Relaxed point defects in CaSbO3 (R3)

Each is one defect in a periodic cell, named by the atoms that it adds and removes. Nearby atoms may have rearranged, and its site needn't be the most stable one. Unless it was free, the lattice is the bulk crystal's, which may come from another functional.

One interstitial Sb atom (Ca12O36Sb13, charge +1), loosely relaxed in r2SCAN:
61
Lattice="-2.8174 8.1332 -5.2289 -5.6348 6.5066 5.2289 5.6348 6.5066 5.2289" pbc="T T T"
Sb -2.827 8.145 -5.138
O -3.616 9.503 -3.941
O -1.365 9.732 -1.359
O -5.013 11.048 -1.364
Sb -2.81 11.387 -1.315
O -1.792 6.139 -1.24
O 1.07 10.979 -1.228
Ca 0.069 13.018 -0.415
Ca -2.851 8.131 -0.343
Ca -5.673 13.056 -0.31
Sb -2.837 4.907 0.042
Sb 0.027 9.694 0.118
Sb -2.756 14.665 0.124
Sb 0.002 3.266 1.001
O 2.017 6.295 0.971
O -3.608 6.417 0.973
O -0.656 11.298 0.967
O -3.774 13.265 1.002
O 1.85 13.257 1.03
O -6.775 14.572 1.012
O -1.036 8.408 1.124
O -4.068 9.646 1.104
O -1.093 14.415 1.085
O 1.654 9.514 1.163
O -6.355 11.244 1.19
O -1.287 4.902 1.26
Ca -2.741 11.418 1.912
Ca 2.73 11.402 1.93
Ca 0.04 6.608 2.037
Ca -5.505 16.162 2.043
Ca -0.147 16.263 2.009
Sb -0.006 13.033 3.031
Sb -2.756 8.076 3.067
Sb 2.747 8.137 3.101
Ca -5.618 9.741 3.071
Sb -5.602 13.066 3.108
Sb -2.81 17.873 3.101
O 3.429 9.93 3.832
O -4.37 11.57 3.824
O 0.729 5.268 3.872
O -4.67 7.757 3.9
O -2.216 9.885 3.918
O 1.257 11.608 3.89
O -1.848 12.646 3.91
O -1.568 6.768 4.03
O 4.073 6.794 3.999
O 0.964 7.886 4.028
O 0.531 14.787 3.998
O -4.888 14.691 4.079
O -1.746 16.401 4.061
Ca 0 9.802 4.876
Ca -2.785 14.56 4.995
Sb -2.793 11.35 5.255
Sb -0.081 16.293 5.26
O 1.908 9.967 6.153
O -1.117 11.277 6.208
O -0.585 8.051 6.365
O -3.548 9.963 6.428
O -0.936 14.958 6.441
Ca 0.002 12.944 7.206
O 0.585 11.534 9.214

One interstitial Sb atom (Ca12O36Sb13, charge +3), loosely relaxed in r2SCAN:
61
Lattice="-2.8174 8.1332 -5.2289 -5.6348 6.5066 5.2289 5.6348 6.5066 5.2289" pbc="T T T"
O -1.403 9.715 -1.383
O -1.779 6.166 -1.326
O 1.024 11.004 -1.278
O -5.057 11.066 -1.323
Sb -2.766 11.433 -0.671
Ca 0.127 13.087 -0.456
Ca -2.827 8.094 -0.356
Ca -5.736 13.055 -0.29
Sb -0.017 0.094 -0.018
Sb -2.746 4.862 -0.036
Sb 0.008 9.691 0.047
Sb -2.733 14.653 0.058
O -0.848 1.773 0.729
O -0.895 4.718 0.742
O -0.936 11.326 0.694
O -3.616 13.034 0.798
O -3.968 9.756 1.011
O -1.088 14.457 1.039
O -6.841 14.644 0.99
O 1.995 6.226 1.099
O -3.305 6.337 1.11
O -1.014 8.423 1.105
O 1.768 13.545 1.125
O 1.589 9.69 1.151
O -6.346 11.233 1.266
Sb -0.026 3.249 1.697
Ca 2.728 11.547 1.886
Ca -0.035 6.578 1.989
Ca -5.543 16.218 1.997
Ca -0.117 16.252 1.996
Ca -2.67 11.407 2.235
Sb -2.723 8.061 3.044
Sb 2.717 8.158 3.058
Sb -5.583 13.079 3.099
Sb -0.012 13.076 3.095
Sb -2.805 17.806 3.145
Ca -5.653 9.719 3.174
O 3.378 9.975 3.738
O -4.641 7.668 3.765
O 0.759 5.194 3.873
O 4.069 6.811 3.871
O -4.38 11.593 3.85
O -1.572 6.675 3.956
O 0.938 7.879 3.976
O -2.182 9.9 3.995
O 1.243 11.721 3.998
O 0.568 14.781 3.973
O -2.324 19.595 4.043
O -1.791 12.657 4.125
O -4.86 14.684 4.097
O -1.77 16.349 4.152
Ca 0.015 9.789 4.961
Ca -2.799 14.563 5.136
Sb -2.855 11.316 5.324
Sb -0.078 16.316 5.286
O -3.918 9.772 6.035
O 2.002 9.986 6.155
O -0.666 7.956 6.309
O -1.289 11.053 6.431
O -0.806 14.932 6.478
Ca 0.063 12.848 7.125

One interstitial Sb atom (Ca12O36Sb13, charge +5), loosely relaxed in r2SCAN:
61
Lattice="-2.8174 8.1332 -5.2289 -5.6348 6.5066 5.2289 5.6348 6.5066 5.2289" pbc="T T T"
Sb -1.471 9.741 -3.345
Sb -3.317 11.672 -2.3
O -1.343 9.067 -1.467
O -4.982 11.347 -1.367
O -1.694 5.884 -0.991
O 1.123 10.446 -1.012
Ca -0.056 12.672 -0.669
Ca -0.077 3.373 -0.625
O 0.775 7.743 -0.588
Ca -5.662 13.292 -0.287
Ca -2.969 8.099 -0.228
Sb -5.76 10.012 0.103
Sb -0.026 9.5 0.247
O 1.715 13.195 0.665
O -1 14.223 0.749
O -4.037 9.814 0.879
O -0.846 11.117 0.87
O -0.589 1.485 1.11
O 1.434 4.242 1.085
O -6.416 11.535 1.066
O -3.786 13.62 1.097
O -7.108 14.394 1.089
O -3.486 6.394 1.173
O -1.264 4.468 1.318
O -1.123 8.319 1.316
O 1.7 9.396 1.529
Ca 0.234 6.446 1.65
Ca -0.228 16.115 1.729
Ca 2.715 11.518 1.893
Ca -2.871 11.556 1.875
Ca -4.322 15.559 2.391
Sb 2.808 8.207 2.782
Sb -2.768 8.251 3.076
Sb -0.048 13.07 3.148
Sb -5.688 12.998 3.261
O 1.098 7.729 3.648
O 0.383 5.095 3.731
O 3.958 6.85 3.703
O -4.357 11.654 3.842
O -1.562 16.576 3.868
O -4.728 7.852 4.035
O 1.253 11.719 4.008
O -1.871 12.771 4.004
O -1.572 7.013 4.09
O 3.216 9.731 4.077
O -2.234 9.984 4.069
O 0.342 14.718 4.253
Ca 0.038 9.746 4.581
Ca -2.682 14.818 4.924
Sb 0.165 6.545 5.109
Sb 2.71 11.355 5.444
Sb -2.734 11.494 5.351
O -0.014 8.143 6.207
O -1.021 11.228 6.226
O 1.657 10.092 6.506
O -3.054 13.236 6.581
O -1.217 15.271 6.695
Ca -0.028 13.225 7.024
Sb 0.202 10.006 8.022
O 0.731 11.741 8.892
Sb -0.177 12.979 10.247

One interstitial Sb atom (Ca12O36Sb13, charge -1), loosely relaxed in r2SCAN:
61
Lattice="-2.8174 8.1332 -5.2289 -5.6348 6.5066 5.2289 5.6348 6.5066 5.2289" pbc="T T T"
O -3.487 9.516 -4.008
O -1.569 9.636 -1.302
O -4.861 10.975 -1.337
Sb -2.725 11.419 -1.324
O -1.631 6.168 -1.234
O 0.779 10.914 -1.144
Ca -2.899 7.974 -0.41
Ca -5.536 13.068 -0.396
Ca 0.112 12.99 -0.305
Sb -8.348 14.62 0.032
Sb -0.064 9.693 0.15
Sb -2.769 4.838 0.532
O -3.658 13.345 0.9
O 2.018 13.2 0.986
O -6.66 14.57 0.961
O -1.022 14.606 0.972
Sb 0.019 3.335 1.068
O -4.081 9.603 1.074
O -6.391 11.202 1.127
O -0.707 11.271 1.121
O -3.554 6.49 1.216
O -1.136 8.388 1.152
O 1.578 9.426 1.191
Ca -2.836 11.435 1.844
O -1.352 4.904 1.929
Ca -0.006 16.222 2.049
Ca 0.066 6.667 2.051
Ca 2.682 11.316 2.128
Ca -5.492 16.198 2.104
Sb 2.73 7.896 2.988
Sb -2.734 8.153 3.021
Ca -5.708 9.711 3.035
Sb -0.102 13.011 2.961
Sb -2.73 17.938 3.017
Sb -5.601 13.063 3.056
O 3.407 9.58 3.561
O -4.357 11.431 3.701
O 0.884 5.417 3.841
O -2.052 9.968 3.845
O -1.944 12.715 3.819
O -4.705 7.818 3.914
O 1.049 11.738 3.875
O -1.684 16.415 3.935
O 4.142 6.656 3.976
O -1.532 6.889 4.009
O 0.961 8.052 4.013
O 0.531 14.77 3.977
O -4.979 14.7 4.059
Ca 0.066 9.924 4.888
Ca -2.861 14.601 4.93
Sb -2.826 11.338 5.114
Sb -0.08 16.255 5.229
Sb 0.122 6.659 5.283
O -3.817 12.728 5.956
O -3.543 9.856 6.218
O -1.194 11.376 6.152
O -0.979 14.9 6.347
O -0.586 8.127 6.359
O 1.578 10.03 6.829
Ca -0.024 12.962 7.205
O 0.803 11.588 9.108

One interstitial Sb atom (Ca12O36Sb13, charge -3), loosely relaxed in r2SCAN:
61
Lattice="-2.8174 8.1332 -5.2289 -5.6348 6.5066 5.2289 5.6348 6.5066 5.2289" pbc="T T T"
Sb -2.805 8.188 -4.814
O -3.664 9.488 -3.498
O -1.809 6.521 -1.636
O -1.406 9.849 -1.436
O -5.05 11.015 -1.308
Sb -2.775 11.446 -1.301
O 0.969 11.137 -1.178
Ca -2.896 8.127 -0.48
Ca -5.686 13.088 -0.455
Ca 0.105 13.068 -0.285
Sb 0.05 9.743 -0.001
Sb -2.704 4.942 0.416
O -0.903 8.249 0.73
O -3.713 13.26 0.804
O -1.107 14.573 0.93
O -4.08 9.637 0.998
O -0.76 11.224 0.987
O -3.52 6.558 1.15
O 1.649 9.543 1.077
Sb -0.076 3.276 1.179
O -6.417 11.209 1.205
O 1.85 13.199 1.186
O -6.357 14.334 1.425
O -1.282 4.912 1.845
Ca -2.89 11.443 1.865
Ca 0.074 6.685 1.993
Ca -5.393 16.32 2.011
Ca -0.221 16.226 2.114
Ca 2.694 11.343 2.192
Sb -2.595 8.267 2.95
Sb -5.635 13.249 2.926
Sb 2.722 7.873 2.967
Sb -0.13 13.005 3.002
Ca -5.718 9.657 3.1
Sb -2.829 17.862 3.084
O -4.377 7.899 3.607
O 3.325 9.565 3.59
O -4.115 10.932 3.733
O 0.88 5.32 3.797
O -1.961 12.626 3.846
O -4.804 14.95 3.81
O 0.894 7.987 3.927
O 1.003 11.7 3.881
O -2.176 19.487 3.922
O -1.601 6.775 3.964
O 4.028 6.78 4.039
O 0.432 14.742 4.024
O -1.788 16.35 4.036
O -1.867 9.764 4.159
Ca 0.172 9.898 5.018
Ca -2.852 14.494 4.984
Sb 0.054 6.589 5.193
Sb -2.83 11.234 5.15
Sb -0.14 16.268 5.273
O -3.933 12.668 5.82
O -0.568 8.04 6.274
O -1.232 11.421 6.26
O -3.638 9.94 6.42
O -0.964 14.88 6.423
O 1.8 10.114 6.626
Ca 0.085 12.938 7.37

One interstitial Sb atom (Ca12O36Sb13, charge +2, atomic moments summing to 0.7 μB), loosely relaxed in r2SCAN:
61
Lattice="-2.8174 8.1332 -5.2289 -5.6348 6.5066 5.2289 5.6348 6.5066 5.2289" pbc="T T T"
Sb -2.814 8.133 -5.135
O -3.541 9.565 -3.953
Sb -2.814 11.397 -1.555
O -4.911 11.063 -1.355
O -1.452 9.811 -1.282
O -1.793 6.142 -1.219
O 1.043 10.974 -1.219
Ca 0.068 13.023 -0.39
Ca -2.84 8.117 -0.303
Ca -5.675 13.042 -0.296
Sb 0.021 9.72 0.162
Sb -2.775 14.647 0.15
Sb 0.004 3.264 0.73
O 2.03 6.336 0.99
O -3.556 6.396 1.035
O -0.684 11.317 0.989
O -3.763 13.207 0.98
O -6.771 14.554 1.038
O -4.037 9.685 1.056
O 1.831 13.301 1.076
O -1.107 14.42 1.102
O -1.245 4.819 1.237
O -1.02 8.414 1.156
O 1.669 9.544 1.165
O -6.362 11.213 1.15
Ca 2.736 11.427 1.945
Ca 0.034 6.586 2.047
Ca -2.734 11.419 1.957
Ca -0.108 16.254 1.982
Ca -5.549 16.194 2.066
Ca -5.612 9.74 2.954
Sb -0.006 13.036 3.038
Sb -2.75 8.078 3.097
Sb 2.75 8.133 3.116
Sb -5.616 13.065 3.126
Sb -2.83 17.869 3.091
O 3.435 9.935 3.848
O 0.716 5.201 3.915
O -4.667 7.749 3.915
O -4.379 11.571 3.859
O 1.251 11.613 3.92
O -1.846 12.658 3.942
O -1.562 6.74 4.015
O 4.066 6.802 4.025
O 0.966 7.838 4.035
O -2.227 9.888 3.967
O 0.584 14.802 3.958
O -1.683 16.407 3.992
O -4.959 14.731 4.069
Ca -0.007 9.779 4.885
Ca -2.803 14.599 4.974
Sb -0.056 16.278 5.218
Sb -2.795 11.379 5.276
Sb 2.788 11.4 5.278
O 1.898 9.96 6.175
O -1.144 11.232 6.258
O -0.641 8.031 6.367
O -3.649 10.011 6.448
O -0.897 14.932 6.39
Ca 0.007 12.922 7.207
O 0.571 11.519 9.228

One interstitial Sb atom (Ca12O36Sb13, charge +4, atomic moments summing to 0.9 μB), loosely relaxed in r2SCAN:
61
Lattice="-2.8174 8.1332 -5.2289 -5.6348 6.5066 5.2289 5.6348 6.5066 5.2289" pbc="T T T"
O -1.516 9.746 -1.356
O -1.748 6.13 -1.343
O 0.954 11 -1.28
O -4.921 11.1 -1.322
Sb -2.823 11.381 -0.634
Ca 0.089 13.084 -0.477
Ca -2.801 8.03 -0.391
Ca -5.763 13.08 -0.333
Sb -2.749 4.84 -0.011
Sb -2.743 14.617 -0.003
Sb -0.035 9.704 0.052
Sb -5.653 9.843 0.06
O -1.086 11.334 0.637
O -0.858 1.775 0.693
O -0.881 4.68 0.709
O -3.733 9.977 0.738
O -3.596 12.902 0.676
O -1.129 14.432 1.023
O -6.878 14.586 1.025
O -3.26 6.335 1.13
O 2.026 6.26 1.13
O -1.035 8.433 1.119
O 1.551 9.75 1.144
O 1.727 13.525 1.121
O -6.262 11.245 1.29
Sb -0.034 3.226 1.714
Ca -0.059 6.559 1.943
Ca 2.759 11.558 1.889
Ca -5.575 16.194 1.993
Ca -0.136 16.226 1.976
Ca -2.631 11.49 2.314
Sb -2.734 8.096 3.046
Sb 2.712 8.138 3.04
Sb -5.567 13.062 3.094
Sb 0.005 13.085 3.137
Sb -2.862 17.806 3.138
Ca -5.696 9.706 3.346
O 0.722 5.156 3.827
O -4.625 7.633 3.802
O 3.326 9.962 3.76
O -1.594 6.685 3.898
O 4.053 6.801 3.858
O 0.945 7.852 3.94
O -4.36 11.599 3.884
O -2.167 9.919 4.017
O 1.249 11.748 4.031
O 0.6 14.81 3.972
O -2.355 19.566 4.034
O -4.91 14.713 4.101
O -1.756 12.69 4.208
O -1.697 16.405 4.165
Ca 0.014 9.757 4.967
Ca -2.8 14.619 5.146
Sb 5.591 6.582 5.224
Sb -2.841 11.321 5.375
O -3.918 9.776 6.054
O 1.97 9.993 6.204
O -0.722 7.879 6.26
O -1.276 11.02 6.479
O -0.627 14.98 6.524
Ca 0.092 12.838 7.132

One interstitial Sb atom (Ca12O36Sb13, charge -2, atomic moments summing to 0.9 μB), relaxed in r2SCAN:
61
Lattice="-2.8174 8.1332 -5.2289 -5.6348 6.5066 5.2289 5.6348 6.5066 5.2289" pbc="T T T"
Sb -2.692 8.088 -5.015
O -3.431 9.622 -3.844
O -1.821 6.435 -1.646
O -1.513 9.772 -1.403
O -4.966 10.943 -1.335
Sb -2.752 11.47 -1.292
O 0.917 11.02 -1.197
Ca -5.503 13.136 -0.74
Ca -2.912 8.033 -0.441
Ca 0.121 13.026 -0.277
Sb -0.028 9.691 0.027
Sb -2.711 4.927 0.632
O 1.712 6.103 0.686
O -3.724 13.333 0.801
O -1.015 8.279 0.907
O -4.101 9.629 1.007
O -0.791 11.225 0.956
O -1.049 14.568 1.003
Sb 0.041 3.407 1.149
O 1.587 9.488 1.098
O 1.898 13.244 1.144
O -3.628 6.547 1.212
O -6.461 11.166 1.17
O -6.457 14.339 1.226
Ca -2.895 11.469 1.847
Ca 0.041 6.663 2.067
Ca -0.02 16.213 2.05
Ca -5.412 16.253 2.053
O -1.533 4.974 2.232
Ca 2.656 11.328 2.195
Sb -5.72 13.178 2.794
Sb 2.736 7.892 2.995
Sb -2.686 8.298 3.019
Sb -0.113 12.984 3.022
Ca -5.722 9.692 3.051
Sb -2.784 17.859 3.061
O 3.363 9.581 3.625
O -4.146 11.019 3.71
O -4.483 7.862 3.842
O 0.91 5.4 3.854
O 1.045 11.724 3.944
O -1.963 12.688 3.863
O -4.946 14.817 3.852
O 4.095 6.741 4.016
O -1.533 6.995 4.05
O 0.974 8.027 4.019
O -1.83 9.899 3.965
O 0.482 14.741 3.963
O -1.756 16.333 3.965
Ca 0.163 9.923 4.988
Ca -2.923 14.505 4.964
Sb -2.816 11.253 5.109
Sb -0.14 16.247 5.242
Sb 0.116 6.655 5.279
O -3.565 9.765 6.21
O -1.239 11.368 6.235
O -0.513 8.106 6.398
O -0.987 14.86 6.369
O 1.722 10.058 6.718
Ca -0.027 12.939 7.312
O 0.702 11.441 9.186

One interstitial O atom (Ca12O37Sb12, charge +2), loosely relaxed in r2SCAN:
61
Lattice="-2.8174 8.1332 -5.2289 -5.6348 6.5066 5.2289 5.6348 6.5066 5.2289" pbc="T T T"
O -2.918 9.998 -3.291
Sb -2.902 11.489 -2.152
O -4.655 11.132 -1.335
O 0.485 8.303 -1.228
O 1.053 10.957 -1.202
O -1.562 10.377 -1.021
Ca -0.127 12.869 -0.628
O -1.342 6.319 -0.485
Ca -2.791 8.183 -0.477
Ca 0.107 3.135 -0.211
Ca -5.656 13.027 -0.232
Sb 2.658 14.49 -0.058
Sb 0.055 9.849 0.219
Sb -2.799 14.654 0.228
Sb -2.556 4.876 0.317
O -3.973 9.512 0.892
O -6.312 11.224 1.015
O -3.393 6.394 1.121
O 1.71 9.509 1.102
O -3.752 13.229 1.075
O -7.048 14.419 1.087
O -1.073 8.665 1.24
O 1.528 13.325 1.152
O -1.035 14.254 1.211
O -0.523 11.524 1.292
O -0.98 4.508 1.537
Ca 0.109 6.667 1.937
Ca 2.834 11.298 1.932
Ca 0.147 16.3 1.939
Ca -2.834 11.272 1.952
Ca -5.854 16.217 2.035
Sb -0.017 13.046 2.667
Sb -2.812 17.861 3.028
Sb -2.826 8.073 3.103
Sb -5.635 12.966 3.282
Sb 3.123 7.982 3.437
O 4.132 6.153 3.546
O 1.193 11.836 3.605
O -1.729 12.693 3.616
O 0.599 14.704 3.65
O 0.544 5.032 3.815
O -1.537 16.468 3.818
O -4.724 7.646 3.94
O -1.53 6.794 4.029
O -2.306 9.84 4.031
O 3.645 10.334 3.998
O -4.335 11.576 3.985
O 1.187 7.586 4.141
O -2.197 19.421 4.192
Ca 0.106 9.833 4.681
Ca -2.796 14.624 4.757
O 4.123 7.929 5.196
Sb -0.032 16.238 5.236
Sb -2.789 11.369 5.354
O -1.03 11.222 6.067
O -0.973 14.822 6.116
O 1.887 10.022 6.2
O -3.437 12.973 6.199
O -0.638 8.066 6.381
O -3.789 10.142 6.503
Ca 0.033 12.994 6.944

One interstitial O atom (Ca12O37Sb12, charge +4), loosely relaxed in r2SCAN:
61
Lattice="-2.8174 8.1332 -5.2289 -5.6348 6.5066 5.2289 5.6348 6.5066 5.2289" pbc="T T T"
Sb -2.715 8.244 -5.056
Sb -2.962 11.261 -2.311
O -4.674 10.908 -1.424
O -1.775 9.984 -1.303
O 0.498 8.266 -1.212
O -2.522 12.921 -1.235
O 1.12 10.875 -1.069
O -1.673 5.843 -1.041
Ca -0.116 3.327 -0.65
Ca -0.037 13.026 -0.565
Ca -5.632 12.971 -0.474
Ca -2.86 8.056 -0.366
Sb -2.919 14.547 0.126
Sb -2.811 4.794 0.242
Sb 0.006 9.693 0.213
O -1.212 14.305 0.962
O -4.068 9.474 1.133
O -6.333 11.312 1.055
O -0.548 11.294 1.111
O 1.716 13.556 1.071
O -6.681 14.481 1.083
O -3.362 6.342 1.235
O -1.098 8.407 1.164
O -3.971 13.291 1.21
O -0.475 1.773 1.329
O -1.06 4.365 1.342
O 1.742 9.321 1.274
Ca -2.782 11.361 1.797
Ca -0.04 16.102 1.909
Ca -0.021 6.415 1.967
Ca 2.787 11.412 2.008
Ca -5.581 16.288 2.057
O 1.633 3.809 2.151
Sb 2.794 8.09 2.682
Sb -5.608 13.013 3.001
Sb -2.77 8.196 3.056
Sb 0.044 12.977 3.065
Sb -2.795 17.927 3.112
O 1.108 7.679 3.624
O 3.94 6.835 3.688
O 3.328 9.719 3.667
O -1.834 12.749 3.837
O -1.536 6.777 3.941
O -2.172 10.007 3.862
O -4.724 7.81 4.02
O -4.325 11.745 3.998
O 1.295 11.662 4.033
O -1.573 16.51 3.959
O 0.451 14.693 4.135
Ca -2.869 14.701 4.621
Ca 0.082 9.663 4.74
Sb -2.669 11.541 5.195
Sb -0.088 16.218 5.395
O -3.721 9.953 5.975
O -1.067 11.244 6.182
O -0.632 8.035 6.266
O 1.84 9.885 6.281
O -3.368 13.074 6.362
O -1.278 14.908 6.456
Ca 0.045 13.013 7.233
O 0.559 11.56 9.251

One interstitial O atom (Ca12O37Sb12, charge -2), loosely relaxed in r2SCAN:
61
Lattice="-2.8174 8.1332 -5.2289 -5.6348 6.5066 5.2289 5.6348 6.5066 5.2289" pbc="T T T"
Sb -2.644 8.108 -4.97
Sb -2.777 11.432 -2.15
O -4.827 11.091 -1.418
O -1.996 6.188 -1.254
O -1.616 9.954 -1.323
O -2.115 13.114 -1.187
Ca 0.105 12.955 -0.431
Ca -5.556 13.092 -0.33
Ca 0.04 3.299 -0.247
Ca -2.843 8.153 -0.248
Sb -0.029 9.735 0.027
Sb -2.71 14.625 0.179
O -6.559 11.265 0.747
O -3.959 9.815 0.843
O 1.669 9.573 0.931
O -3.728 6.396 0.952
O -0.955 8.373 1.029
O -0.726 11.271 0.991
O 1.893 13.179 0.97
O -0.587 1.5 1.148
O -1.242 4.807 1.128
O -1.026 14.436 1.068
O -3.744 13.343 1.204
O 2.255 6.477 1.273
O 1.789 3.642 1.403
O -6.851 14.069 1.632
Ca 2.78 11.31 1.935
Ca 0.087 16.258 1.886
Ca -5.703 16.189 1.963
Ca -0.023 6.58 2.078
Ca -2.85 11.386 2.081
Sb -2.793 17.664 2.829
Sb 2.96 8.153 3.138
Sb -5.833 12.964 3.051
Sb 0.02 13.01 3.087
O -5.173 8.558 3.154
Sb -3.255 8.194 3.32
O -1.63 16.213 3.636
O 0.738 14.815 3.809
O -4.668 17.387 3.812
O 1.19 11.485 3.9
O -5.145 14.694 3.867
O 1.143 7.793 4.017
O -2.343 9.919 4.05
O -1.759 12.61 4.012
O -1.318 6.782 4.126
O 4.027 6.755 4.086
O 3.461 9.961 4.085
O -4.336 11.68 4.233
Ca -0.092 9.704 4.715
Ca -2.9 14.546 4.784
Sb -0.036 16.276 5.144
O -3.8 7.726 5.165
Sb 2.727 11.384 5.351
Sb -2.838 11.393 5.491
O -0.984 14.818 5.942
O 1.736 9.941 6.255
O -1.109 11.106 6.319
O -0.528 8.158 6.539
Ca -0.11 13.083 7.219
O 0.883 12.059 9.183

One interstitial O atom (Ca12O37Sb12, charge -4), loosely relaxed in r2SCAN:
61
Lattice="-2.8174 8.1332 -5.2289 -5.6348 6.5066 5.2289 5.6348 6.5066 5.2289" pbc="T T T"
Sb -2.759 8.403 -4.298
O -2.222 9.124 -2.483
Sb -2.893 11.061 -2.239
O -1.889 6.25 -1.465
O -4.736 10.981 -1.301
O 0.77 11.256 -1.338
Ca -0.024 3.074 -0.593
O -1.821 10.482 -0.458
Ca -2.733 8.22 -0.363
Ca -5.693 12.961 -0.449
Ca 0.131 13.261 -0.396
Sb -2.807 4.904 -0.039
Sb -2.772 14.574 -0.034
Sb 0.042 9.951 0.11
O 1.863 9.844 0.727
O -1.071 4.796 0.752
O -3.71 13.115 0.845
O -3.564 6.417 0.899
O -0.689 8.397 0.979
O -6.3 11.246 1.049
O -3.994 9.512 1.099
O -1.153 14.484 1.086
O -1.092 1.962 1.219
O -0.331 11.462 1.385
O 1.7 13.413 1.494
O -6.36 14.034 1.461
Ca -2.752 11.312 1.81
Ca 0.01 6.366 1.931
Ca 2.878 11.435 1.921
Ca -5.553 16.269 1.89
Ca -0.274 16.31 2.055
Sb -2.676 8.131 2.924
Sb 2.659 8.189 2.957
Sb 0.014 12.949 2.978
Sb -5.602 13.15 3.07
Sb -2.929 17.802 3.106
O -4.39 7.799 3.724
O -4.258 11.068 3.731
O 0.914 5.348 3.839
O 3.886 6.955 3.814
O 3.413 9.939 3.793
O 1.268 11.498 3.836
O -5.071 15.1 3.825
O -1.577 6.576 3.857
O -1.983 9.759 3.933
O -1.979 12.528 3.855
O -2.293 19.41 3.927
O 0.953 7.98 4.026
O 0.661 14.874 3.956
O -1.648 16.415 3.992
Ca -2.851 14.532 4.835
Ca 0.009 9.806 4.992
Sb -2.898 11.228 5.148
Sb -0.002 16.178 5.332
O -3.72 12.78 6.001
O -0.737 7.907 6.168
O -3.831 9.815 6.153
O 1.875 10.105 6.27
O -1.268 11.237 6.288
O -1.006 14.791 6.264
Ca -0.001 12.986 7.402

One interstitial O atom (Ca12O37Sb12, charge +3, atomic moments summing to 0.9 μB), loosely relaxed in r2SCAN:
61
Lattice="-2.8174 8.1332 -5.2289 -5.6348 6.5066 5.2289 5.6348 6.5066 5.2289" pbc="T T T"
Sb -2.754 8.194 -5.117
Sb -2.858 11.278 -2.101
O -1.851 6.027 -1.242
O 0.505 8.257 -1.193
O -4.665 10.934 -1.191
O -2.375 12.995 -1.165
O -1.677 9.98 -1.122
O 1.142 10.865 -1.032
Ca -0.11 3.243 -0.614
Ca 0.002 13.024 -0.539
Ca -5.632 12.996 -0.379
Ca -2.881 8.081 -0.315
Sb -2.862 14.566 0.142
Sb 0.009 9.684 0.241
O -1.127 4.533 1.026
O 1.765 13.394 0.983
O -1.139 14.398 0.978
O -0.612 1.638 1.069
O -3.445 6.354 1.128
O -6.372 11.311 1.109
O -6.732 14.481 1.089
O -1.051 8.361 1.169
O -4.1 9.458 1.226
O -0.542 11.284 1.171
O -3.886 13.287 1.183
O 1.756 9.305 1.279
Ca -2.804 11.346 1.86
Ca 2.736 11.423 1.95
Ca 0 16.219 1.915
Ca -0.018 6.384 1.963
Ca -5.563 16.24 2.065
O 1.785 3.798 2.233
Sb 2.801 8.103 2.677
Sb 0.018 13.015 3.037
Sb -2.782 8.145 3.064
Sb -5.672 12.997 3.057
Sb -2.802 17.917 3.103
O 3.955 6.817 3.645
O 1.118 7.698 3.621
O 3.339 9.751 3.641
O -1.864 12.732 3.823
O -2.226 9.984 3.879
O -1.51 6.733 3.961
O -4.659 7.752 3.958
O 1.228 11.617 3.951
O -1.583 16.528 3.97
O -4.383 11.718 4.073
O 0.439 14.712 4.163
Ca -2.866 14.697 4.616
Ca 0.051 9.661 4.722
Sb -2.694 11.527 5.21
Sb 2.79 11.333 5.342
Sb -0.092 16.243 5.431
O -3.677 9.932 6.044
O -1.064 11.252 6.15
O 1.817 9.927 6.218
O -0.634 8.042 6.268
O -3.366 13.076 6.368
O -1.291 14.907 6.458
Ca 0.041 13.008 7.185
O 0.592 11.553 9.194

One interstitial O atom (Ca12O37Sb12, charge -1, atomic moments summing to 0.9 μB), loosely relaxed in r2SCAN:
61
Lattice="-2.8174 8.1332 -5.2289 -5.6348 6.5066 5.2289 5.6348 6.5066 5.2289" pbc="T T T"
Sb -2.671 8.09 -4.953
O -3.412 9.599 -4.013
Sb -2.792 11.425 -2.126
O -4.762 11.093 -1.362
O -1.863 6.097 -1.313
O -1.593 9.954 -1.335
O -2.17 13.072 -1.089
Ca -2.794 8.106 -0.358
Ca 0.082 12.954 -0.379
Ca -5.553 13.095 -0.352
Ca 0.024 3.25 -0.257
Sb -0.018 9.732 0.031
Sb -5.607 9.765 -0.016
Sb -2.743 14.627 0.25
O -3.866 9.725 0.832
O -3.681 6.411 0.917
O 1.68 9.578 0.936
O -0.945 8.341 0.983
O -6.362 11.285 0.955
O -0.707 11.255 1.013
O 1.902 13.158 1.034
O -1.253 4.755 1.148
O 2.149 6.514 1.124
O -1.07 14.408 1.159
O 1.765 3.708 1.289
O -3.833 13.353 1.294
O -6.769 14.059 1.612
Ca -5.714 16.245 1.931
Ca 0.06 16.273 1.922
Ca 2.822 11.278 1.958
Ca -2.816 11.366 2.007
Ca -0.054 6.568 2.089
Sb -2.814 17.74 2.833
Sb -5.74 12.994 3.017
O -5.183 8.568 3.084
Sb 0.023 13.01 3.077
Sb 2.944 8.117 3.177
Sb -3.284 8.196 3.292
O -1.598 16.387 3.731
O -5.101 14.695 3.815
O 0.713 14.817 3.806
O -4.679 17.403 3.828
O 1.23 11.487 3.895
O -2.404 9.956 3.998
O -4.459 11.694 4.034
O -1.825 12.632 3.953
O 4.049 6.739 4.14
O 1.139 7.756 4.059
O 3.431 9.884 4.115
O -1.338 6.784 4.186
Ca -0.107 9.706 4.715
Ca -2.872 14.624 4.744
O -3.892 7.749 5.147
Sb 2.731 11.354 5.358
Sb -2.865 11.455 5.394
O -0.987 14.83 5.946
O -1.145 11.157 6.248
O 1.7 9.96 6.288
O -0.533 8.163 6.559
Ca -0.093 13.078 7.187
O 0.858 12.001 9.212
